Relaxed surfaces of Mo2P (P21/m)

Miller indices refer to the conventional cell with roughly a = 4.7 Å, b = 3.2 Å, c = 6.3 Å, beta = 109.5°. A slab's termination, or an adsorbate's site, needn't be the most stable one. Unless it was free, the lattice is the bulk crystal's, which may come from another functional.

A (011) slab (12 Mo and 6 P atoms), relaxed in RPBE:
18
Lattice="4.7471 0 0 -2.1347 6.8047 0 0 0 21.9976" pbc="T T F"
Mo -0.113 4.889 7.617
P 1.398 3.022 7.798
Mo 3.7 2.394 7.954
P 1.338 6.793 8.11
Mo 1.17 0.674 8.7
Mo 2.577 4.895 9.049
Mo -0.015 3.39 10.094
Mo 3.649 0.796 10.527
P 1.389 1.558 10.904
P 1.223 5.247 11.094
Mo -1.037 6.009 11.471
Mo 2.627 3.415 11.904
Mo 0.035 1.91 12.948
Mo 1.443 6.13 13.298
P 1.274 0.011 13.887
Mo -1.088 4.411 14.043
P 1.215 3.782 14.2
Mo 2.725 1.915 14.381

A (011) slab with N added as an adsorbate (24 Mo, 1 N and 12 P atoms), relaxed in RPBE with the first 20 atoms held:
37
Lattice="2.6123 6.8047 0 -9.4941 0 0 0 0 21.9976" pbc="T T F"
Mo -4.86 4.889 6.367
Mo -0.113 4.889 6.367
P -8.096 3.022 6.548
P -3.349 3.022 6.548
Mo -5.794 2.394 6.704
Mo -1.047 2.394 6.704
P -3.409 6.793 6.86
P 1.338 6.793 6.86
Mo -8.324 0.674 7.45
Mo -3.577 0.674 7.45
Mo -6.917 4.895 7.799
Mo -2.17 4.895 7.799
Mo -4.762 3.39 8.844
Mo -0.015 3.39 8.844
Mo -5.845 0.796 9.277
Mo -1.098 0.796 9.277
P -8.105 1.558 9.654
P -3.358 1.558 9.654
P -3.524 5.247 9.844
P 1.223 5.247 9.844
Mo -5.793 6.013 10.213
Mo -1.046 6.007 10.209
Mo -6.878 3.415 10.635
Mo -2.11 3.407 10.643
Mo 0 1.95 11.645
Mo -4.761 1.877 11.679
Mo -3.289 6.112 12.044
Mo 1.454 6.172 12.042
P -8.215 0.034 12.637
P -3.536 3.745 12.675
Mo -5.808 4.437 12.749
P -0.888 6.782 12.704
P 1.303 3.792 12.841
Mo -0.988 4.357 13.086
Mo -6.785 1.893 13.16
Mo -2.1 1.932 13.255
N -1.289 3.167 14.492

A (011) slab with N added as an adsorbate (24 Mo, 1 N and 12 P atoms), relaxed in RPBE with the first 20 atoms held:
37
Lattice="2.6123 6.8047 0 -9.4941 0 0 0 0 21.9976" pbc="T T F"
Mo -4.86 4.889 6.367
Mo -0.113 4.889 6.367
P -8.096 3.022 6.548
P -3.349 3.022 6.548
Mo -5.794 2.394 6.704
Mo -1.047 2.394 6.704
P -3.409 6.793 6.86
P 1.338 6.793 6.86
Mo -8.324 0.674 7.45
Mo -3.577 0.674 7.45
Mo -6.917 4.895 7.799
Mo -2.17 4.895 7.799
Mo -4.762 3.39 8.844
Mo -0.015 3.39 8.844
Mo -5.845 0.796 9.277
Mo -1.098 0.796 9.277
P -8.105 1.558 9.654
P -3.358 1.558 9.654
P -3.524 5.247 9.844
P 1.223 5.247 9.844
Mo -5.79 6.022 10.223
Mo -1.047 6.002 10.229
Mo -6.857 3.414 10.627
Mo -2.123 3.41 10.652
Mo -4.621 1.909 11.669
Mo 0.006 1.901 11.706
Mo -3.294 6.089 12.062
Mo 1.421 6.092 12.053
P -0.87 6.796 12.64
P -5.719 6.661 12.721
Mo -6.959 1.786 12.83
Mo -5.792 4.29 12.822
Mo -1.097 4.415 12.801
P -3.474 3.737 12.906
P 1.13 3.819 13.077
Mo -2.018 1.86 13.158
N -7.056 3.281 14.114

A (011) slab with N added as an adsorbate (24 Mo, 1 N and 12 P atoms), relaxed in RPBE with the first 20 atoms held:
37
Lattice="2.6123 6.8047 0 -9.4941 0 0 0 0 21.9976" pbc="T T F"
Mo -4.86 4.889 6.367
Mo -0.113 4.889 6.367
P -8.096 3.022 6.548
P -3.349 3.022 6.548
Mo -5.794 2.394 6.704
Mo -1.047 2.394 6.704
P -3.409 6.793 6.86
P 1.338 6.793 6.86
Mo -8.324 0.674 7.45
Mo -3.577 0.674 7.45
Mo -6.917 4.895 7.799
Mo -2.17 4.895 7.799
Mo -4.762 3.39 8.844
Mo -0.015 3.39 8.844
Mo -5.845 0.796 9.277
Mo -1.098 0.796 9.277
P -8.105 1.558 9.654
P -3.358 1.558 9.654
P -3.524 5.247 9.844
P 1.223 5.247 9.844
Mo -5.777 6.014 10.246
Mo -1.041 6.012 10.222
Mo -6.835 3.427 10.616
Mo -2.118 3.417 10.655
Mo -4.603 1.929 11.681
Mo -0.048 1.888 11.7
Mo -3.269 6.129 12.031
Mo 1.425 6.124 12.041
P -5.615 6.79 12.643
P -3.477 0.001 12.669
Mo -5.838 4.403 12.718
Mo -1.089 4.412 12.785
P -3.504 3.79 12.881
P 1.222 3.751 12.867
Mo -2.044 1.89 13.173
Mo -6.872 1.842 13.416
N -6.542 1.755 15.056
